Relaxed structures: I4/mcm Mo2B(101) on F-43m GaSb(110)

4 cells of Mo2B(101) on 3 of GaSb(110), with [10-1] along [1-1-2]; the film is strained by +2.6% and −4.4% in the plane and +0.7% along its normal. The learned potential PET-MAD placed the film on the substrate, for up to three pairs of terminations. DFT then relaxed up to 6 Å on each side of the interface, with the rest of the substrate held and the rest of the film rigid, and the same atoms of each slab alone.

The interface (28 B, 33 Ga, 56 Mo and 33 Sb atoms), relaxed in r2SCAN+rVV10:
150
Lattice="4.3202 6.1097 0 -8.6404 6.1097 0 0 0 48" pbc="T T F"
Sb -2.166 1.736 6.619
Sb -6.486 7.846 6.619
Sb -2.166 7.846 6.619
Ga -0.007 0.458 7.398
Ga -4.328 6.568 7.398
Ga -0.007 6.568 7.398
Ga -2.155 3.026 8.956
Ga -6.476 9.136 8.956
Ga -2.156 9.136 8.956
Sb -4.317 4.568 9.084
Sb 0.003 4.568 9.084
Sb -4.317 10.677 9.084
Ga 0.003 0.015 11.227
Sb -2.157 1.552 11.191
Ga -4.317 6.124 11.227
Ga 0.003 6.124 11.227
Sb -6.477 7.662 11.191
Sb -2.157 7.662 11.191
Ga -2.16 3.055 13.373
Ga 2.16 3.055 13.373
Sb -4.32 4.582 13.373
Sb 0 4.582 13.373
Ga -2.16 9.165 13.373
Sb -4.32 10.692 13.373
Ga 0 0 15.533
Sb -2.16 1.527 15.533
Ga -4.32 6.11 15.533
Ga 0 6.11 15.533
Sb -6.48 7.637 15.533
Sb -2.16 7.637 15.533
Ga -2.16 3.055 17.693
Ga 2.16 3.055 17.693
Sb -4.32 4.582 17.693
Sb 0 4.582 17.693
Ga -2.16 9.165 17.693
Sb -4.32 10.692 17.693
Ga 0 0 19.853
Sb -2.16 1.527 19.853
Ga -4.32 6.11 19.853
Ga 0 6.11 19.853
Sb -6.48 7.637 19.853
Sb -2.16 7.637 19.853
Ga -2.16 3.055 22.013
Ga 2.16 3.055 22.013
Sb -4.32 4.582 22.013
Sb 0 4.582 22.013
Ga -2.16 9.165 22.013
Sb -4.32 10.692 22.013
Sb -2.091 1.492 24.134
Ga -4.374 6.172 24.113
Ga 0.009 6.181 24.114
Sb -2.208 7.642 24.128
Sb -6.541 7.646 24.179
Ga -4.327 12.102 24.31
Ga -2.011 3.151 26.143
Sb -4.309 4.436 26.091
Ga -2.293 9.232 26.203
Sb 0.117 4.711 26.277
Ga -6.462 9.026 26.452
Sb -4.407 10.776 26.741
Sb -6.451 6.956 28.271
Sb -2.197 7.87 28.427
Ga -0.139 6.149 28.544
Ga -4.448 4.975 28.602
Sb -1.913 2.638 28.793
Ga 2.429 4.282 29.199
Mo -4.119 11.748 29.998
Mo 0.007 8.675 30.14
Mo 0.035 4.075 30.225
Mo -4.254 7.191 30.177
B -0.376 1.81 30.556
Mo -2.41 4.992 30.623
Mo 1.902 6.571 30.594
B -4.684 9.512 30.571
Mo -2.428 9.593 30.646
B -4.735 4.894 30.679
B -0.38 6.42 30.704
Mo -6.754 8.127 30.701
Mo -1.922 2.795 31.955
Mo 2.424 4.372 31.994
Mo -6.244 5.869 31.962
Mo -1.925 7.392 31.954
B -3.937 10.59 32.034
B -3.94 5.98 32.067
B 0.387 7.502 32.072
B 0.384 2.945 32.161
Mo -0.087 0.654 32.504
Mo -4.412 3.703 32.542
Mo -4.422 8.325 32.538
Mo -0.088 5.242 32.57
Mo -2.448 5.174 33.708
Mo 1.89 6.704 33.716
Mo -6.762 8.219 33.733
Mo -2.447 9.758 33.709
B -2.909 2.877 34.102
B 1.421 4.407 34.121
B -7.239 5.935 34.097
B -2.918 7.461 34.1
Mo -0.625 3.059 34.297
Mo -4.94 6.109 34.289
Mo -0.617 7.644 34.286
Mo -4.925 10.711 34.302
Mo -0.048 0.822 35.554
Mo -4.368 3.876 35.554
Mo -0.048 5.404 35.554
Mo -4.368 8.459 35.554
B -2.054 4.113 35.845
B 2.266 5.64 35.845
B -6.374 7.168 35.845
B -2.054 8.695 35.845
Mo 1.714 3.318 36.134
Mo -2.606 6.373 36.134
Mo 1.714 7.901 36.134
Mo -2.606 10.955 36.134
Mo -0.567 3.133 37.373
Mo -4.887 6.188 37.373
Mo -0.566 7.715 37.373
Mo -4.887 10.77 37.373
B -1.161 5.35 37.586
B 3.159 6.877 37.586
B -5.481 8.405 37.586
B -1.161 9.932 37.586
Mo -3.165 4.127 37.955
Mo 1.156 5.654 37.955
Mo -7.485 7.182 37.955
Mo -3.165 8.709 37.955
Mo -2.435 1.927 39.147
Mo 1.886 3.455 39.147
Mo -6.755 4.982 39.147
Mo -2.435 6.51 39.147
B -0.076 2.257 39.569
B -4.396 5.312 39.569
B -0.076 6.84 39.569
B -4.396 9.894 39.569
Mo -0.782 4.446 39.77
Mo 3.538 5.973 39.77
Mo -5.103 7.501 39.77
Mo -0.782 9.028 39.77
Mo -3.041 4.174 40.968
Mo 1.279 5.701 40.968
Mo -7.361 7.229 40.968
Mo -3.041 8.756 40.968
B 0.633 3.286 41.126
B -3.688 6.341 41.126
B 0.633 7.868 41.126
B -3.688 10.923 41.126
Mo -1.394 2.144 41.408
Mo -5.715 5.199 41.408
Mo -1.394 6.726 41.408
Mo -5.715 9.781 41.408

The strained slab of I4/mcm Mo2B(101) alone (28 B and 56 Mo atoms), relaxed in r2SCAN+rVV10:
84
Lattice="4.3202 6.1097 0 -8.6404 6.1097 0 0 0 25.6" pbc="T T F"
Mo 0.064 4.225 7.229
Mo -4.257 7.281 7.228
Mo 0.063 8.808 7.228
Mo -4.256 11.863 7.229
B -0.383 1.927 7.454
B -4.702 4.983 7.457
B -0.381 6.51 7.456
B -4.702 9.565 7.456
Mo -2.437 5.147 7.714
Mo 1.883 6.675 7.714
Mo -6.758 8.202 7.714
Mo -2.437 9.729 7.714
Mo -1.901 2.891 8.851
Mo 2.419 4.418 8.851
Mo -6.221 5.946 8.851
Mo -1.901 7.473 8.851
B 0.389 3.013 9.116
B -3.932 6.066 9.114
B 0.389 7.594 9.114
B -3.931 10.649 9.114
Mo -0.093 0.756 9.481
Mo -4.413 3.81 9.481
Mo -0.093 5.338 9.481
Mo -4.414 8.393 9.481
Mo -2.43 5.192 10.691
Mo 1.89 6.719 10.692
Mo -6.75 8.247 10.692
Mo -2.43 9.774 10.692
B -2.945 2.885 11.014
B 1.375 4.412 11.014
B -7.266 5.94 11.014
B -2.945 7.468 11.014
Mo -0.648 3.103 11.256
Mo -4.968 6.158 11.256
Mo -0.648 7.685 11.256
Mo -4.968 10.74 11.256
Mo -0.048 0.863 12.511
Mo -4.368 3.918 12.511
Mo -0.048 5.445 12.511
Mo -4.368 8.5 12.511
B -2.054 4.154 12.802
B 2.266 5.682 12.802
B -6.374 7.209 12.802
B -2.054 8.737 12.802
Mo 1.714 3.36 13.091
Mo -2.606 6.415 13.091
Mo 1.714 7.942 13.091
Mo -2.606 10.997 13.091
Mo -0.567 3.175 14.33
Mo -4.887 6.229 14.33
Mo -0.567 7.757 14.33
Mo -4.887 10.812 14.33
B -1.161 5.391 14.543
B 3.159 6.919 14.543
B -5.481 8.446 14.543
B -1.161 9.974 14.543
Mo -3.165 4.168 14.913
Mo 1.155 5.696 14.913
Mo -7.485 7.223 14.913
Mo -3.165 8.751 14.913
Mo -2.435 1.969 16.104
Mo 1.885 3.496 16.104
Mo -6.755 5.024 16.104
Mo -2.435 6.551 16.104
B -0.076 2.299 16.526
B -4.396 5.354 16.526
B -0.076 6.881 16.526
B -4.396 9.936 16.526
Mo -0.782 4.487 16.727
Mo 3.538 6.015 16.727
Mo -5.103 7.542 16.727
Mo -0.782 9.07 16.727
Mo -3.041 4.215 17.925
Mo 1.279 5.743 17.925
Mo -7.361 7.27 17.925
Mo -3.041 8.798 17.925
B 0.633 3.328 18.084
B -3.688 6.383 18.084
B 0.633 7.91 18.084
B -3.688 10.965 18.084
Mo -1.394 2.185 18.366
Mo -5.715 5.24 18.366
Mo -1.394 6.768 18.366
Mo -5.715 9.822 18.366
